Relaxed point defects in YSc3O6 (P21/m)

Each is one defect in a periodic cell, named by the atoms that it adds and removes. Nearby atoms may have rearranged, and its site needn't be the most stable one. Unless it was free, the lattice is the bulk crystal's, which may come from another functional.

One Y vacancy (O48Sc24Y7, charge -2, atomic moments summing to 0.8 μB), loosely relaxed in r2SCAN:
79
Lattice="-5.9269 0 -8.359 8.6502 -6.3667 0.001 -8.6502 -6.3667 -0.001" pbc="T T T"
Sc -8.723 -8.779 -8.291
Sc -8.709 -5.57 -8.271
Sc -8.724 -2.363 -8.292
Sc 0.058 -5.572 -8.234
O -7.158 -10.292 -8.085
O 1.492 -7.226 -8.085
O -7.046 -7.188 -7.985
O -7.049 -3.962 -7.986
O -2.199 -5.571 -7.558
O -2.136 -8.715 -7.511
O -10.839 -5.571 -7.478
O -2.135 -2.428 -7.509
Y -5.972 -8.979 -6.734
Y -5.93 -5.577 -6.722
Y -5.972 -2.178 -6.733
O -4.064 -10.244 -6.441
O -4.11 -7.149 -6.43
O -4.11 -3.993 -6.43
O -4.066 -0.899 -6.443
O -8.408 -8.762 -6.198
O 0.237 -8.749 -6.198
O -8.356 -5.572 -6.215
O -0.03 -5.571 -6.153
Sc -3.135 -11.938 -5.634
Sc -2.901 -8.74 -5.593
Sc -2.816 -5.572 -5.621
Sc -2.903 -2.403 -5.593
Sc -8.506 -7.16 -4.946
O -6.377 -7.16 -4.928
Sc 0.169 -7.145 -4.942
Sc -8.506 -3.981 -4.946
O -6.378 -3.979 -4.93
Sc 0.169 -3.995 -4.94
O -6.401 -10.246 -4.844
O 2.247 -7.267 -4.845
O -1.931 -10.372 -4.667
O -10.582 -7.14 -4.669
O -1.904 -7.176 -4.608
O -1.905 -3.967 -4.609
O -4.018 -8.746 -3.671
O -4.003 -5.572 -3.697
O 4.62 -5.571 -3.679
O -4.019 -2.398 -3.67
Sc -6.081 -5.575 -3.451
Sc 2.551 -5.573 -3.544
Sc -6.101 -8.752 -3.405
O 0.432 -8.8 -3.373
Sc 2.549 -8.761 -3.404
O -8.197 -5.576 -3.404
O 0.446 -5.572 -3.404
O 0.432 -2.346 -3.372
Sc -3.017 -10.35 -2.775
Sc -3.007 -7.161 -2.763
Sc -3.006 -3.982 -2.764
Sc -3.017 -0.793 -2.775
O -6.185 -7.117 -2.105
O 2.441 -7.15 -2.143
O -6.19 -4.031 -2.104
O 2.443 -3.996 -2.143
O -1.745 -11.94 -1.947
O -1.783 -8.739 -1.946
O -1.761 -5.572 -1.901
O -1.784 -2.405 -1.947
Y -0.002 -10.321 -1.647
Y -8.651 -7.18 -1.646
Y 0.047 -7.154 -1.61
Y 0.047 -3.977 -1.609
O -3.738 -10.368 -0.878
O 4.911 -7.143 -0.878
O -3.74 -7.153 -0.841
O -3.742 -3.991 -0.843
O -7.396 -5.566 -0.464
O 1.142 -8.793 -0.374
O 1.126 -5.568 -0.363
O 1.142 -2.344 -0.375
Sc 2.833 -7.147 -0.094
Sc 2.834 -3.997 -0.094
Sc 2.867 -10.307 -0.039
Sc -5.782 -7.204 -0.04

One Sc vacancy (O48Sc23Y8, charge -3), loosely relaxed in r2SCAN:
79
Lattice="-5.9269 0 -8.359 8.6502 -6.3667 0.001 -8.6502 -6.3667 -0.001" pbc="T T T"
Sc -8.733 -8.764 -8.305
Sc -8.811 -5.571 -8.295
Sc -0.02 -5.572 -8.274
Sc -8.732 -2.38 -8.304
O -7.038 -10.369 -7.979
O -7.084 -7.151 -8.002
O 1.611 -7.148 -7.978
O -7.082 -4 -8.001
O -10.809 -5.572 -7.636
O -2.157 -8.754 -7.496
O -2.173 -5.572 -7.507
O -2.157 -2.391 -7.496
Y -5.974 -8.744 -6.744
Y -5.985 -5.578 -6.742
Y -5.974 -2.407 -6.744
Y -5.73 -11.947 -6.65
O -4.249 -10.176 -6.54
O -4.167 -7.137 -6.457
O -4.168 -4.008 -6.457
O -4.248 -0.972 -6.539
O -8.377 -8.759 -6.219
O 0.273 -8.752 -6.218
O -8.381 -5.572 -6.227
O 0.244 -5.571 -6.195
Sc -2.937 -8.877 -5.59
Sc -2.936 -5.572 -5.608
Sc -2.939 -2.269 -5.59
O -6.368 -10.355 -4.924
O -6.384 -7.158 -4.942
Sc 0.153 -7.163 -4.941
O 2.279 -7.155 -4.922
Sc -8.545 -7.15 -4.944
Sc -8.545 -3.994 -4.945
O -6.383 -3.986 -4.943
Sc 0.153 -3.979 -4.94
O -1.924 -7.161 -4.684
O -1.923 -3.985 -4.683
O -1.837 -10.177 -4.52
O -10.488 -7.335 -4.522
O -4.029 -8.757 -3.686
O -4.019 -5.572 -3.687
O -4.029 -2.387 -3.686
O 4.568 -5.572 -3.48
Sc -6.094 -8.755 -3.419
Sc 2.556 -8.76 -3.418
O 0.464 -8.731 -3.405
O -8.198 -5.573 -3.411
Sc -6.096 -5.574 -3.422
O 0.432 -5.573 -3.399
Sc 2.569 -5.574 -3.393
O 0.464 -2.414 -3.405
Sc -2.989 -10.389 -2.826
Sc -2.984 -7.179 -2.79
Sc -2.984 -3.965 -2.79
Sc -2.988 -0.755 -2.826
O -6.2 -7.161 -2.141
O 2.453 -7.177 -2.126
O -6.2 -3.983 -2.141
O 2.453 -3.969 -2.126
O -1.732 -11.939 -1.904
O -1.749 -8.74 -1.899
O -1.792 -5.573 -1.938
O -1.748 -2.405 -1.899
Y 0.037 -10.332 -1.63
Y -8.612 -7.166 -1.629
Y 0.033 -7.157 -1.629
Y 0.033 -3.976 -1.629
O -3.739 -7.207 -0.898
O -3.739 -3.938 -0.898
O -3.718 -10.354 -0.846
O 4.933 -7.158 -0.845
O 1.106 -8.717 -0.405
O -7.501 -5.568 -0.365
O 1.132 -5.569 -0.377
O 1.106 -2.422 -0.406
Sc 2.823 -7.173 -0.062
Sc 2.823 -3.974 -0.063
Sc 2.819 -10.381 -0.028
Sc -5.831 -7.132 -0.029

One interstitial O atom (O49Sc24Y8, charge -2), loosely relaxed in r2SCAN:
81
Lattice="-5.9269 0 -8.359 8.6502 -6.3667 0.001 -8.6502 -6.3667 -0.001" pbc="T T T"
Sc -0.036 -5.555 -8.272
Sc -8.685 -2.404 -8.274
Sc -8.862 -8.706 -8.209
Sc -8.867 -5.621 -8.206
O -7.023 -10.386 -8.003
O -7.141 -7.165 -7.975
O 1.636 -7.165 -7.996
O -7.019 -3.94 -8.002
O -10.946 -5.398 -7.666
O -2.292 -2.561 -7.662
O -2.168 -8.741 -7.493
O -2.168 -5.584 -7.493
Y -5.986 -8.775 -6.74
Y -5.99 -5.559 -6.74
Y 2.762 -5.572 -6.739
Y -5.886 -2.395 -6.739
O -4.173 -10.294 -6.477
O -9.975 -7.16 -6.537
O -4.162 -7.161 -6.451
O -4.173 -4.031 -6.476
O -4.074 -0.795 -6.439
O -8.271 -8.931 -6.208
O 0.295 -8.733 -6.206
O 0.295 -5.591 -6.206
O -8.269 -5.391 -6.208
Sc -11.325 -5.685 -5.663
Sc -2.673 -2.272 -5.66
Sc -2.95 -8.782 -5.607
Sc -2.95 -5.541 -5.607
Sc -8.575 -7.16 -5.089
O -6.407 -7.162 -4.983
O 2.311 -7.16 -4.961
O -6.334 -10.385 -4.936
Sc 0.168 -7.161 -4.941
Sc 0.197 -4.03 -4.896
Sc -8.453 -3.924 -4.898
O -6.334 -3.936 -4.937
O -1.886 -10.349 -4.696
O -1.913 -7.163 -4.687
O -1.885 -3.975 -4.694
O -10.524 -7.161 -4.287
O -4.018 -8.756 -3.701
O -4.017 -5.568 -3.701
O 4.652 -5.559 -3.711
O -3.998 -2.398 -3.713
Sc -6.11 -5.574 -3.451
Sc -6.11 -8.752 -3.449
O 0.466 -8.711 -3.393
Sc 2.6 -8.746 -3.45
O 0.466 -5.615 -3.392
Sc 2.6 -5.578 -3.45
O -8.201 -5.527 -3.421
O 0.449 -2.43 -3.42
Sc -3.004 -10.356 -2.775
Sc -2.993 -7.162 -2.791
Sc -3.003 -3.969 -2.774
Sc 5.537 -7.162 -2.72
O -6.215 -7.161 -2.181
O -6.188 -3.966 -2.185
O 2.461 -3.991 -2.182
O 2.587 -7.161 -2.145
O -1.776 -11.909 -1.893
O -1.784 -8.739 -1.925
O -1.784 -5.587 -1.925
O -1.776 -2.415 -1.893
Y -8.65 -7.157 -1.706
Y 0.016 -10.346 -1.634
Y 0.007 -7.157 -1.627
Y 0.016 -3.965 -1.634
O -3.728 -10.372 -0.876
O -3.817 -7.163 -0.922
O -3.727 -3.955 -0.875
O 4.942 -7.163 -0.771
O 1.113 -8.715 -0.395
O -7.534 -5.571 -0.413
O 1.113 -5.602 -0.395
O 1.119 -2.378 -0.411
Sc 2.76 -10.248 -0.135
Sc -5.819 -7.166 -0.094
Sc 2.842 -7.163 -0.056
Sc 2.763 -4.076 -0.132

One interstitial O atom (O49Sc24Y8, charge -1, atomic moments summing to 0.9 μB), loosely relaxed in r2SCAN:
81
Lattice="-5.9269 0 -8.359 8.6502 -6.3667 0.001 -8.6502 -6.3667 -0.001" pbc="T T T"
Sc -8.836 -5.605 -8.265
Sc -0.058 -5.539 -8.276
Sc -8.711 -2.393 -8.28
Sc -8.778 -8.697 -8.236
O -7.027 -10.378 -8.008
O -7.105 -7.165 -7.982
O 1.625 -7.172 -7.997
O -7.04 -3.968 -7.995
O -10.929 -5.386 -7.623
O -2.172 -8.726 -7.502
O -2.172 -5.558 -7.498
O -2.213 -2.496 -7.541
O -9.795 -7.177 -6.763
Y -5.965 -8.783 -6.725
Y -5.988 -5.572 -6.738
Y 2.732 -5.58 -6.739
Y -5.932 -2.402 -6.743
O -4.158 -10.316 -6.446
O -4.16 -7.152 -6.449
O -4.154 -3.982 -6.442
O -4.072 -0.783 -6.438
O -8.245 -8.941 -6.197
O 0.276 -8.749 -6.208
O 0.287 -5.598 -6.211
O -8.369 -5.457 -6.209
Sc -2.935 -8.763 -5.607
Sc -11.438 -5.612 -5.639
Sc -2.94 -5.552 -5.602
Sc -2.844 -2.346 -5.582
Sc -8.542 -7.214 -5.067
O -6.406 -7.165 -4.981
O 2.305 -7.174 -4.966
O -6.363 -3.971 -4.958
O -6.336 -10.395 -4.927
Sc 0.171 -7.171 -4.942
Sc 0.191 -4.043 -4.893
Sc -8.477 -3.946 -4.895
O -1.904 -10.34 -4.68
O -1.907 -7.158 -4.695
O -1.897 -3.976 -4.677
O -10.556 -7.169 -4.435
O -4.015 -8.748 -3.707
O -4.016 -5.567 -3.706
O 4.655 -5.559 -3.714
O -4.005 -2.396 -3.713
Sc -6.102 -8.76 -3.434
Sc 2.582 -8.754 -3.448
O 0.458 -8.731 -3.399
Sc -6.111 -5.582 -3.445
O 0.466 -5.615 -3.386
Sc 2.595 -5.581 -3.443
O -8.207 -5.549 -3.417
O 0.449 -2.431 -3.414
Sc -3.014 -10.341 -2.765
Sc -2.985 -7.159 -2.803
Sc -3.003 -3.978 -2.766
Sc 5.595 -7.153 -2.735
O -6.224 -7.167 -2.168
O -6.194 -3.973 -2.186
O 2.474 -3.994 -2.164
O 2.534 -7.174 -2.147
O -1.784 -11.921 -1.908
O -1.774 -8.738 -1.921
O -1.78 -5.576 -1.92
O -1.775 -2.396 -1.905
Y -8.616 -7.161 -1.68
Y 0.016 -10.354 -1.638
Y 0.029 -7.16 -1.629
Y 0.023 -3.969 -1.626
O -3.815 -7.159 -0.96
O -3.738 -10.337 -0.863
O -3.742 -3.946 -0.883
O 4.927 -7.147 -0.8
O 1.123 -8.731 -0.384
O -7.523 -5.568 -0.396
O 1.139 -5.576 -0.375
O 1.146 -2.392 -0.381
Sc 2.769 -10.249 -0.135
Sc -5.8 -7.134 -0.082
Sc 2.838 -7.142 -0.067
Sc 2.785 -4.013 -0.106

One interstitial Y atom (O48Sc24Y9, charge +3), loosely relaxed in r2SCAN:
81
Lattice="-5.9269 0 -8.359 8.6502 -6.3667 0.001 -8.6502 -6.3667 -0.001" pbc="T T T"
Sc -8.387 -8.757 -8.276
Sc -12.137 -7.023 -8.284
Sc -8.8 -5.554 -8.333
Sc -0.153 -5.588 -8.333
Sc -3.483 -4.12 -8.283
Sc -8.763 -2.389 -8.328
O -7.004 -10.307 -8.034
O -7.005 -7.208 -8.035
O 1.48 -7.155 -8.029
O -7.165 -3.994 -8.028
O -2.433 -2.387 -7.733
O -2.143 -8.757 -7.552
O -10.891 -5.609 -7.561
O -2.242 -5.536 -7.559
Y -5.8 -8.76 -6.857
Y -6.08 -5.57 -6.751
Y 2.569 -5.585 -6.752
Y -6.088 -2.391 -6.747
O -4.131 -10.292 -6.452
O -4.132 -7.22 -6.45
O -4.263 -4.01 -6.414
O -4.263 -0.765 -6.413
O -8.466 -5.566 -6.281
O 0.184 -5.579 -6.28
O -8.477 -8.755 -6.237
O 0.218 -8.756 -6.235
Sc -2.832 -8.756 -5.686
Sc -2.962 -2.388 -5.657
Sc -2.983 -11.906 -5.618
Sc -2.984 -5.604 -5.618
O -6.445 -10.465 -5.073
O -6.446 -7.046 -5.071
Sc 0.166 -7.163 -4.973
Sc -8.611 -7.124 -5.013
O 2.236 -7.149 -4.971
Sc -8.485 -3.979 -4.974
O -6.413 -3.993 -4.97
Sc 0.038 -4.016 -5.013
O -1.907 -10.352 -4.731
O -10.649 -7.159 -4.736
O -1.907 -7.16 -4.732
O -2 -3.986 -4.736
Y -6.224 -8.755 -3.788
O -4.05 -2.388 -3.789
O -4.018 -5.623 -3.719
O 4.631 -5.519 -3.719
O 0.466 -8.756 -3.472
Sc 2.54 -8.755 -3.479
O 0.287 -2.39 -3.474
O -3.978 -8.755 -3.432
O -8.218 -5.595 -3.434
Sc -6.102 -5.574 -3.446
O 0.432 -5.551 -3.435
Sc 2.548 -5.572 -3.445
Sc -2.795 -10.422 -2.862
Sc -2.795 -7.088 -2.863
Sc -3.098 -3.963 -2.826
Sc -3.099 -0.813 -2.826
O 2.467 -7.147 -2.192
O -6.185 -3.997 -2.195
O -6.163 -7.235 -2.101
O 2.484 -3.91 -2.102
O -1.789 -11.982 -1.96
O -1.613 -8.756 -1.97
O -1.787 -5.53 -1.961
O -1.875 -2.389 -1.967
Y 0.106 -10.343 -1.688
Y -8.748 -7.178 -1.696
Y 0.104 -7.156 -1.689
Y -0.095 -3.954 -1.695
Sc -4.807 -8.756 -1.473
O -3.605 -10.252 -0.926
O -3.604 -7.259 -0.927
O 4.846 -7.15 -0.902
O -3.804 -3.997 -0.904
O 1.224 -8.752 -0.432
O -7.59 -5.574 -0.39
O 1.061 -5.565 -0.388
O 0.947 -2.384 -0.377
Sc 2.848 -10.332 -0.139
Sc 2.847 -7.182 -0.138

One interstitial Y atom (O48Sc24Y9, charge +2, atomic moments summing to 0.8 μB), loosely relaxed in r2SCAN:
81
Lattice="-5.9269 0 -8.359 8.6502 -6.3667 0.001 -8.6502 -6.3667 -0.001" pbc="T T T"
Sc -8.453 -8.755 -8.287
Sc -12.11 -7.022 -8.292
Sc -8.784 -5.566 -8.336
Sc -0.136 -5.579 -8.336
Sc -3.459 -4.121 -8.291
Sc -8.766 -2.39 -8.327
O -7.033 -10.323 -8.043
O -7.034 -7.191 -8.042
O 1.491 -7.161 -8.031
O -7.157 -3.988 -8.031
O -2.413 -2.388 -7.726
O -2.151 -8.755 -7.54
O -10.886 -5.598 -7.545
O -2.237 -5.545 -7.544
Y -5.85 -8.76 -6.861
Y -6.072 -5.581 -6.753
Y 2.578 -5.573 -6.751
Y -6.076 -2.394 -6.746
O -4.146 -10.298 -6.452
O -4.147 -7.212 -6.45
O -4.255 -4.004 -6.417
O -4.254 -0.77 -6.417
O -8.453 -5.561 -6.278
O 0.196 -5.583 -6.278
O -8.488 -8.756 -6.236
O 0.232 -8.755 -6.242
Sc -2.867 -8.756 -5.68
Sc -2.951 -2.389 -5.661
Sc -2.99 -11.907 -5.616
Sc -2.989 -5.604 -5.616
O -6.446 -10.455 -5.075
O -6.448 -7.056 -5.072
Sc 0.161 -7.167 -4.973
O 2.237 -7.153 -4.971
Sc -8.606 -7.125 -5.012
Sc -8.49 -3.977 -4.974
O -6.412 -3.992 -4.969
Sc 0.045 -4.017 -5.011
O -1.91 -10.35 -4.735
O -10.644 -7.159 -4.732
O -1.911 -7.162 -4.735
O -1.993 -3.985 -4.731
Y -6.206 -8.756 -3.768
O -4.045 -2.388 -3.783
O -4.02 -5.616 -3.72
O 4.63 -5.527 -3.719
O -3.968 -8.756 -3.458
O 0.464 -8.755 -3.469
Sc 2.542 -8.756 -3.483
O 0.295 -2.392 -3.466
O -8.218 -5.589 -3.442
Sc -6.101 -5.578 -3.447
O 0.434 -5.557 -3.441
Sc 2.549 -5.566 -3.446
Sc -2.793 -10.422 -2.859
Sc -2.793 -7.088 -2.859
Sc -3.085 -3.966 -2.82
Sc -3.086 -0.811 -2.82
O 2.459 -7.153 -2.191
O -6.194 -3.992 -2.191
O -6.181 -7.215 -2.1
O 2.471 -3.931 -2.099
O -1.777 -11.99 -1.958
O -1.627 -8.755 -1.969
O -1.774 -5.522 -1.958
O -1.864 -2.388 -1.964
Y 0.095 -10.346 -1.681
Y -8.729 -7.17 -1.693
Y 0.094 -7.152 -1.684
Y -0.079 -3.962 -1.692
Sc -4.795 -8.755 -1.497
O -3.628 -10.289 -0.948
O -3.629 -7.221 -0.95
O 4.848 -7.152 -0.902
O -3.803 -3.992 -0.905
O 1.21 -8.751 -0.425
O -7.58 -5.567 -0.38
O 1.07 -5.573 -0.378
O 0.964 -2.386 -0.379
Sc 2.843 -10.331 -0.133
Sc 2.841 -7.179 -0.134

One interstitial Sc atom (O48Sc25Y8, charge +3), relaxed in r2SCAN:
81
Lattice="-5.9269 0 -8.359 8.6502 -6.3667 0.001 -8.6502 -6.3667 -0.001" pbc="T T T"
Sc -0.162 -5.587 -8.288
Sc -8.81 -2.368 -8.288
O -7.032 -10.34 -8.026
O -6.918 -7.167 -8.047
O 1.467 -7.165 -7.987
O -7.031 -3.988 -8.025
O -2.171 -8.764 -7.524
O -10.969 -5.653 -7.47
O -2.174 -5.558 -7.525
O -2.322 -2.301 -7.467
Sc -9.789 -7.162 -6.87
Y -5.875 -8.746 -6.727
Y -5.877 -5.59 -6.727
Y 2.585 -5.576 -6.735
Y -6.063 -2.392 -6.735
O -4.174 -10.315 -6.458
O -4.177 -4.006 -6.458
O -4.109 -7.162 -6.448
O -4.322 -0.793 -6.429
O -8.408 -8.629 -6.269
O -8.406 -5.695 -6.268
O 0.208 -8.785 -6.222
O 0.208 -5.539 -6.222
Sc -2.868 -8.743 -5.597
Sc -2.871 -5.582 -5.597
Sc -3.154 -11.866 -5.546
Sc -3.153 -2.458 -5.546
O -6.402 -10.32 -4.979
O 2.21 -7.161 -4.953
Sc -8.512 -4.012 -4.978
O -6.402 -4.002 -4.979
Sc 0.137 -3.943 -4.977
O -10.549 -7.161 -4.931
O -6.302 -7.161 -4.937
Sc 0.136 -7.161 -4.945
O -1.942 -10.394 -4.693
Sc -8.293 -7.161 -4.688
O -1.943 -3.93 -4.694
O -1.924 -7.161 -4.628
O -3.976 -8.761 -3.698
O -3.976 -5.562 -3.697
O 4.599 -5.576 -3.68
O -4.051 -2.379 -3.681
Sc -6.016 -8.775 -3.411
O 0.442 -8.792 -3.448
Sc 2.517 -8.756 -3.445
O -8.184 -5.585 -3.389
Sc -6.016 -5.55 -3.412
Sc 2.517 -5.569 -3.445
O 0.441 -5.533 -3.449
O 0.467 -2.372 -3.389
Sc -2.991 -10.372 -2.801
Sc -3.038 -7.162 -2.758
Sc -2.991 -3.95 -2.801
Sc 5.566 -7.161 -2.746
O -6.054 -7.161 -2.165
O 2.439 -7.162 -2.181
O -6.179 -3.985 -2.149
O 2.472 -3.972 -2.148
O -1.819 -11.968 -1.955
O -1.718 -8.781 -2.001
O -1.719 -5.542 -2
O -1.818 -2.355 -1.956
Y 0.1 -10.352 -1.676
Y 0.106 -7.157 -1.681
Y 0.1 -3.964 -1.675
Y -0.136 -0.79 -1.609
O -3.735 -10.309 -0.864
O 4.836 -7.162 -0.887
O -3.735 -4.013 -0.865
O -3.538 -7.162 -0.667
O 1.189 -8.774 -0.395
O -7.589 -5.616 -0.392
O 1.187 -5.545 -0.395
O 1.062 -2.336 -0.392
Sc 2.83 -10.337 -0.087
Sc -2.497 -8.887 -0.132
Sc -6.177 -7.16 -0.133
Sc 2.795 -7.163 -0.1
Sc -2.502 -5.434 -0.132
Sc 2.828 -3.984 -0.087

One interstitial Sc atom (O48Sc25Y8, charge +2, atomic moments summing to 0.8 μB), loosely relaxed in r2SCAN:
81
Lattice="-5.9269 0 -8.359 8.6502 -6.3667 0.001 -8.6502 -6.3667 -0.001" pbc="T T T"
Sc -0.155 -5.585 -8.291
Sc -8.803 -2.371 -8.29
O -7.037 -10.342 -8.035
O -6.927 -7.165 -8.048
O 1.476 -7.166 -7.999
O -7.037 -3.986 -8.035
O -2.169 -8.76 -7.521
O -10.957 -5.624 -7.454
O -2.17 -5.562 -7.521
O -2.308 -2.332 -7.452
Sc -9.792 -7.163 -6.851
Y -5.889 -8.746 -6.726
Y -5.889 -5.59 -6.726
Y 2.592 -5.575 -6.741
Y -6.057 -2.393 -6.74
O -4.185 -10.309 -6.458
O -4.188 -4.013 -6.458
O -4.114 -7.162 -6.449
O -4.313 -0.794 -6.433
O -8.397 -8.654 -6.278
O -8.4 -5.667 -6.278
O 0.216 -8.778 -6.225
O 0.218 -5.544 -6.226
Sc -2.877 -8.742 -5.599
Sc -2.878 -5.582 -5.599
Sc -3.153 -11.869 -5.546
Sc -3.153 -2.455 -5.546
O -6.402 -10.324 -4.975
O 2.215 -7.162 -4.953
Sc -8.516 -4.017 -4.976
O -6.403 -3.998 -4.975
Sc 0.134 -3.939 -4.975
O -10.557 -7.161 -4.911
O -6.311 -7.159 -4.947
Sc 0.137 -7.161 -4.945
O -1.944 -10.385 -4.693
Sc -8.322 -7.16 -4.708
O -1.944 -3.938 -4.693
O -1.926 -7.161 -4.633
O -3.981 -8.76 -3.699
O -3.981 -5.563 -3.698
O 4.599 -5.575 -3.676
O -4.051 -2.38 -3.678
O 0.441 -5.541 -3.45
Sc -6.024 -8.774 -3.418
O 0.442 -8.781 -3.449
Sc 2.519 -8.756 -3.444
O -8.185 -5.578 -3.39
Sc -6.024 -5.552 -3.417
Sc 2.519 -5.569 -3.446
O 0.465 -2.379 -3.391
Sc -2.983 -10.372 -2.8
Sc -3.045 -7.162 -2.752
Sc 5.594 -7.162 -2.75
Sc -2.984 -3.95 -2.8
O -6.056 -7.162 -2.17
O 2.437 -7.161 -2.177
O -6.185 -3.985 -2.15
O 2.464 -3.973 -2.151
O -1.807 -11.965 -1.955
O -1.726 -8.778 -1.996
O -1.726 -5.549 -1.996
O -1.806 -2.359 -1.956
Y 0.099 -10.355 -1.678
Y 0.102 -7.157 -1.68
Y 0.099 -3.96 -1.676
Y -0.095 -0.79 -1.608
O -3.739 -10.315 -0.874
O 4.843 -7.162 -0.892
O -3.738 -4.008 -0.874
O -3.557 -7.162 -0.677
O 1.184 -8.765 -0.389
O -7.569 -5.601 -0.384
O 1.183 -5.555 -0.39
O 1.082 -2.351 -0.384
Sc 2.817 -10.342 -0.082
Sc -2.519 -8.885 -0.122
Sc -6.133 -7.162 -0.124
Sc 2.799 -7.162 -0.1
Sc -2.521 -5.439 -0.123
Sc 2.815 -3.979 -0.084

O in place of one Y atom (O49Sc24Y7, charge -1), loosely relaxed in r2SCAN:
80
Lattice="-5.9269 0 -8.359 8.6502 -6.3667 0.001 -8.6502 -6.3667 -0.001" pbc="T T T"
Sc -8.767 -8.697 -8.27
Sc -8.724 -5.559 -8.291
Sc -8.741 -2.403 -8.31
Sc -0.059 -5.688 -8.24
O -6.978 -10.562 -8.08
O 1.416 -7.31 -8.111
O -7.041 -7.202 -7.971
O -7.081 -3.985 -7.982
O -2.196 -5.612 -7.554
O -5.924 -11.418 -7.499
O -2.128 -8.721 -7.527
O -10.889 -5.573 -7.508
O -2.134 -2.422 -7.496
Y -5.859 -8.9 -6.653
Y -5.931 -5.567 -6.714
Y -5.995 -2.165 -6.737
O -3.97 -10.196 -6.371
O -4.111 -7.18 -6.417
O -4.097 -4.018 -6.429
O -4.071 -0.9 -6.431
O -8.323 -8.806 -6.24
O 0.197 -8.744 -6.197
O -8.387 -5.603 -6.237
O 0.006 -5.567 -6.168
Sc -3.103 -11.933 -5.621
Sc -2.81 -8.752 -5.572
Sc -2.828 -5.579 -5.609
Sc -2.931 -2.41 -5.578
Sc -8.487 -7.184 -4.952
Sc -8.487 -3.999 -4.999
O 2.26 -7.255 -4.857
O -6.362 -7.165 -4.916
Sc 0.193 -7.138 -4.933
O -6.377 -3.983 -4.948
Sc 0.191 -4.005 -4.93
O -6.37 -10.223 -4.823
O -10.562 -7.163 -4.683
O -1.888 -10.379 -4.603
O -1.878 -7.153 -4.582
O -1.893 -3.976 -4.629
O -3.998 -5.589 -3.684
O 4.627 -5.58 -3.676
O -4.018 -2.413 -3.682
O -3.995 -8.743 -3.63
Sc 2.56 -5.568 -3.545
O 0.434 -8.773 -3.406
Sc -6.091 -8.74 -3.365
Sc 2.556 -8.75 -3.424
O -8.198 -5.576 -3.428
Sc -6.078 -5.571 -3.439
O 0.461 -5.551 -3.399
O 0.445 -2.351 -3.372
Sc -2.981 -7.159 -2.772
Sc -2.986 -3.991 -2.78
Sc -3.007 -0.807 -2.799
Sc -3.029 -10.373 -2.74
O 2.424 -7.154 -2.148
O -6.251 -4.023 -2.114
O 2.505 -3.993 -2.113
O -1.768 -11.971 -1.953
O -6.277 -7.063 -2.045
O -1.783 -2.43 -1.965
O -1.755 -8.781 -1.856
O -1.757 -5.583 -1.892
Y 0.031 -10.303 -1.818
Y -8.69 -7.186 -1.65
Y 0.048 -7.161 -1.599
Y 0.05 -3.978 -1.607
O 4.864 -7.182 -0.917
O -3.774 -4.012 -0.878
O -3.653 -10.374 -0.786
O -3.758 -7.164 -0.848
O 1.127 -8.799 -0.358
O 1.131 -5.566 -0.353
O 1.126 -2.357 -0.356
O 0.934 -11.792 -0.25
Sc 2.808 -7.171 -0.102
Sc 2.835 -4.016 -0.062
Sc 2.838 -10.288 -0.041
Sc -5.817 -7.229 -0.008

O in place of one Y atom (O49Sc24Y7, charge -3), loosely relaxed in r2SCAN:
80
Lattice="-5.9269 0 -8.359 8.6502 -6.3667 0.001 -8.6502 -6.3667 -0.001" pbc="T T T"
Sc -8.771 -8.8 -8.303
Sc -8.708 -5.594 -8.254
Sc -8.742 -2.395 -8.279
Sc 0.054 -5.59 -8.228
O -7.226 -10.259 -8.077
O 1.447 -7.257 -8.061
O -7.055 -7.176 -7.976
O -7.052 -3.973 -7.976
O -2.197 -5.608 -7.58
O -2.145 -2.457 -7.559
O -2.202 -8.788 -7.52
O -10.862 -5.591 -7.459
Y -6.065 -8.932 -6.742
Y -5.92 -5.564 -6.705
Y -5.968 -2.178 -6.739
O -4.13 -10.175 -6.472
O -4.094 -7.158 -6.421
O -4.083 -4.043 -6.434
O -4.036 -1.052 -6.424
O -4.901 -11.419 -6.22
O -8.469 -8.736 -6.191
O 0.182 -8.744 -6.186
O -8.379 -5.565 -6.205
O -0.056 -5.554 -6.145
Sc -3.107 -12.032 -5.596
Sc -2.863 -8.714 -5.564
Sc -2.817 -5.583 -5.641
Sc -2.865 -2.443 -5.617
O -6.382 -7.141 -4.952
O -6.375 -3.957 -4.968
O 2.242 -7.237 -4.891
Sc -8.5 -7.143 -4.91
Sc 0.178 -7.133 -4.939
Sc -8.497 -3.975 -4.926
Sc 0.141 -3.976 -4.921
O -6.488 -10.139 -4.825
O -1.936 -10.383 -4.678
O -10.569 -7.179 -4.648
O -1.901 -7.189 -4.604
O -1.91 -4.006 -4.583
O -4.002 -8.775 -3.695
O -4.004 -5.587 -3.711
O -4.002 -2.398 -3.682
O 4.659 -5.602 -3.598
Sc 2.587 -5.531 -3.648
O 0.438 -8.788 -3.374
Sc -6.1 -8.738 -3.402
Sc 2.565 -8.717 -3.439
Sc -6.078 -5.562 -3.43
O 0.456 -5.562 -3.421
O -8.188 -5.549 -3.416
O 0.418 -2.299 -3.34
Sc -2.977 -10.366 -2.771
Sc -3.037 -3.997 -2.763
Sc -3.037 -7.171 -2.748
Sc -2.986 -0.833 -2.747
O -6.091 -7.148 -2.154
O 2.445 -7.114 -2.176
O 2.44 -4.004 -2.167
O -6.086 -3.945 -2.186
O -1.727 -11.955 -1.914
O -1.802 -8.731 -1.949
O -1.766 -5.589 -1.904
O -1.804 -2.448 -1.927
Y 0.045 -10.355 -1.589
Y 0.042 -7.157 -1.635
Y -8.599 -7.117 -1.586
Y 0.034 -3.96 -1.622
O -3.756 -10.399 -0.901
O 4.896 -7.187 -0.866
O -3.748 -7.149 -0.832
O -3.747 -4.035 -0.833
O -7.389 -5.554 -0.543
O 1.122 -8.775 -0.382
O 1.116 -5.572 -0.368
O 1.133 -2.357 -0.385
Sc 2.834 -10.41 -0.136
Sc -5.848 -7.176 -0.054
Sc 2.819 -7.19 -0.113
Sc 2.833 -4.029 -0.125
